Relaxed crystal structures

Sc2Au2Tl (P4/mbm), relaxed in r2SCAN:
{"group": "P4/mbm", "cell": {"a": 7.755, "c": 3.418}, "sites": [["Sc", "4g", 0.1656, 0.6656, 0], ["Au", "4h", 0.3707, 0.8707, 0.5], ["Tl", "2b", 0, 0, 0.5]]}

Sc2Pd2In (P4/mbm), relaxed in r2SCAN:
{"group": "P4/mbm", "cell": {"a": 7.518, "c": 3.358}, "sites": [["Sc", "4g", 0.1699, 0.6699, 0], ["Pd", "4h", 0.3704, 0.8704, 0.5], ["In", "2b", 0, 0, 0.5]]}

Sc2Pt2In (P4/mbm), relaxed in r2SCAN:
{"group": "P4/mbm", "cell": {"a": 7.553, "c": 3.336}, "sites": [["Sc", "4g", 0.165, 0.665, 0], ["Pt", "4h", 0.3673, 0.8673, 0.5], ["In", "2b", 0, 0, 0.5]]}

Sc2Pt2Al (P4/mbm), relaxed in r2SCAN:
{"group": "P4/mbm", "cell": {"a": 7.18, "c": 3.538}, "sites": [["Sc", "4g", 0.1664, 0.6664, 0], ["Pt", "4h", 0.3609, 0.8609, 0.5], ["Al", "2b", 0, 0, 0.5]]}

Sc2Pt2Al (Immm), no spin, relaxed in r2SCAN:
{"group": "Immm", "cell": {"a": 4.221, "b": 5.494, "c": 7.857}, "sites": [["Sc", "4j", 0.5, 0, 0.3013], ["Pt", "4h", 0, 0.2393, 0.5], ["Al", "2a", 0, 0, 0]]}

Sc2Pt2Sn (P4/mbm), relaxed in r2SCAN:
{"group": "P4/mbm", "cell": {"a": 7.581, "c": 3.305}, "sites": [["Sc", "4g", 0.1652, 0.6652, 0], ["Pt", "4h", 0.3685, 0.8685, 0.5], ["Sn", "2b", 0, 0, 0.5]]}

Sc2MgPt2 (P4/mbm), relaxed in r2SCAN:
{"group": "P4/mbm", "cell": {"a": 7.457, "c": 3.423}, "sites": [["Sc", "4g", 0.1586, 0.6586, 0], ["Pt", "4h", 0.3603, 0.8603, 0.5], ["Mg", "2b", 0, 0, 0.5]]}

Sc3As2 (P4/mbm), relaxed in r2SCAN:
{"group": "P4/mbm", "cell": {"a": 7.266, "c": 3.751}, "sites": [["Sc", "4g", 0.1514, 0.6514, 0], ["As", "4h", 0.3465, 0.8465, 0.5], ["Sc", "2b", 0, 0, 0.5]]}

Sc2MgAs2 (P4/mbm), relaxed in r2SCAN:
{"group": "P4/mbm", "cell": {"a": 7.283, "c": 3.658}, "sites": [["Sc", "4g", 0.1527, 0.6527, 0], ["As", "4h", 0.3463, 0.8463, 0.5], ["Mg", "2b", 0, 0, 0.5]]}

Sc2ZrAs2 (P4/mbm), relaxed in r2SCAN:
{"group": "P4/mbm", "cell": {"a": 7.272, "c": 3.722}, "sites": [["Sc", "4g", 0.1536, 0.6536, 0], ["As", "4h", 0.349, 0.849, 0.5], ["Zr", "2b", 0, 0, 0.5]]}

Y2ScAs2 (P4/mbm), relaxed in r2SCAN:
{"group": "P4/mbm", "cell": {"a": 7.55, "c": 3.993}, "sites": [["Y", "4g", 0.1557, 0.6557, 0], ["As", "4h", 0.3463, 0.8463, 0.5], ["Sc", "2b", 0, 0, 0.5]]}

Sc2Au2In (P4/mbm), relaxed in r2SCAN:
{"group": "P4/mbm", "cell": {"a": 7.667, "c": 3.442}, "sites": [["Sc", "4g", 0.1658, 0.6658, 0], ["Au", "4h", 0.369, 0.869, 0.5], ["In", "2b", 0, 0, 0.5]]}

Sc2Pt2In (Immm), relaxed in r2SCAN:
{"group": "Immm", "cell": {"a": 4.514, "b": 5.64, "c": 7.582}, "sites": [["Sc", "4j", 0.5, 0, 0.3012], ["Pt", "4h", 0, 0.2299, 0.5], ["In", "2a", 0, 0, 0]]}

Sc2Pt2In (C2/c), relaxed in r2SCAN:
{"group": "C2/c", "cell": {"a": 9.901, "b": 5.173, "c": 7.939, "beta": 108.23}, "sites": [["Sc", "8f", 0.3443, 0.1741, 0.3476], ["Pt", "8f", 0.1312, 0.1449, 0.0012], ["In", "4e", 0, 0.2185, 0.25]]}
